Relaxed structures: I-42m Cu2CdGeSe4(001) on P4/nmm Bi2OS2(001)

1 cell of Cu2CdGeSe4(001) on 2 of Bi2OS2(001), with [100] along [110]; the film is strained by −2.9% and −2.9% in the plane and +4.1% along its normal. The learned potential PET-MAD placed the film on the substrate, for up to three pairs of terminations. DFT then relaxed up to 6 Å on each side of the interface, with the rest of the substrate held and the rest of the film rigid, and the same atoms of each slab alone.

The interface (16 Bi, 4 Cd, 8 Cu, 4 Ge, 8 O, 16 S and 16 Se atoms), relaxed in r2SCAN+rVV10:
72
Lattice="3.9508 3.9508 0 -3.9508 3.9508 0 0 0 61.44" pbc="T T F"
S 0.004 1.98 6.605
S 0.004 5.93 6.605
Bi -1.984 3.952 6.948
Bi 1.967 3.952 6.948
S -1.975 3.952 9.433
S 1.976 3.952 9.433
Bi 0 1.975 10.768
Bi 0 5.926 10.768
O 0 0 12.023
O -1.975 1.975 12.023
O 1.975 1.975 12.023
O 0 3.951 12.023
Bi -1.975 3.951 13.278
Bi 1.975 3.951 13.278
S 0 1.975 14.629
S 0 5.926 14.629
Bi 0 1.975 17.133
Bi 0 5.926 17.133
S -1.975 3.951 17.494
S 1.975 3.951 17.494
S 0 1.975 20.472
S 0 5.926 20.472
Bi -1.975 3.951 20.833
Bi 1.975 3.951 20.833
S -1.975 3.951 23.337
S 1.975 3.951 23.337
Bi 0 1.975 24.688
Bi 0 5.926 24.688
O 0 0 25.943
O -1.975 1.975 25.943
O 1.975 1.975 25.943
O 0 3.951 25.943
Bi -1.975 3.951 27.198
Bi 1.975 3.951 27.198
S -0.007 1.985 28.548
S 0.004 5.917 28.55
Bi -0.003 5.93 31.046
Bi -0.014 1.978 31.056
S 2.068 3.914 31.321
S -1.922 3.97 31.484
Cu -2.739 3.987 33.617
Se 0.595 2.123 34.435
Se 0.945 5.762 34.461
Ge -1.197 1.898 36.005
Cd -1.198 5.876 35.952
Se -1.213 3.754 37.513
Se 2.754 4.021 37.534
Cu 0.761 3.888 38.837
Cu -3.172 3.884 38.852
Se 0.92 1.912 40.163
Se 0.627 5.863 40.168
Cd -1.2 1.907 41.707
Ge -1.203 5.859 41.709
Se -1.206 4.028 43.25
Se 2.748 3.738 43.251
Cu -3.181 3.889 44.581
Cu 0.771 3.886 44.579
Se 0.627 1.912 45.91
Se 0.92 5.863 45.906
Cd -1.2 5.858 47.45
Ge -1.203 1.909 47.452
Se -1.203 3.738 48.993
Se 2.745 4.028 48.992
Cu -3.18 3.886 50.322
Cu 0.77 3.889 50.324
Se 0.899 1.921 51.633
Se 0.645 5.854 51.638
Ge -1.204 5.86 53.159
Cd -1.201 1.909 53.253
Se 2.985 3.684 54.733
Se -1.443 4.085 54.737
Cu 0.771 3.881 54.818

The strained slab of I-42m Cu2CdGeSe4(001) alone (4 Cd, 8 Cu, 4 Ge and 16 Se atoms), relaxed in r2SCAN+rVV10:
32
Lattice="3.9508 3.9508 0 -3.9508 3.9508 0 0 0 33.6" pbc="T T F"
Cu -3.17 3.889 6.537
Se 0.582 2.154 6.634
Se 0.978 5.624 6.635
Cd -1.196 5.86 8.138
Ge -1.195 1.91 8.224
Se -1.211 3.758 9.744
Se 2.768 4.013 9.744
Cu -3.173 3.882 11.075
Cu 0.779 3.885 11.052
Se 0.924 1.908 12.385
Se 0.631 5.859 12.389
Cd -1.196 1.903 13.928
Ge -1.199 5.855 13.93
Se 2.752 3.734 15.472
Se -1.202 4.024 15.471
Cu -3.177 3.885 16.802
Cu 0.775 3.881 16.8
Se 0.631 1.908 18.132
Se 0.924 5.859 18.127
Ge -1.199 1.905 19.673
Cd -1.196 5.854 19.671
Se -1.199 3.734 21.214
Se 2.749 4.024 21.214
Cu -3.176 3.881 22.543
Cu 0.774 3.885 22.545
Se 0.903 1.917 23.855
Se 0.649 5.85 23.859
Ge -1.2 5.856 25.38
Cd -1.197 1.905 25.474
Se 2.989 3.68 26.954
Cu 0.776 3.877 27.039
Se -1.438 4.081 26.958
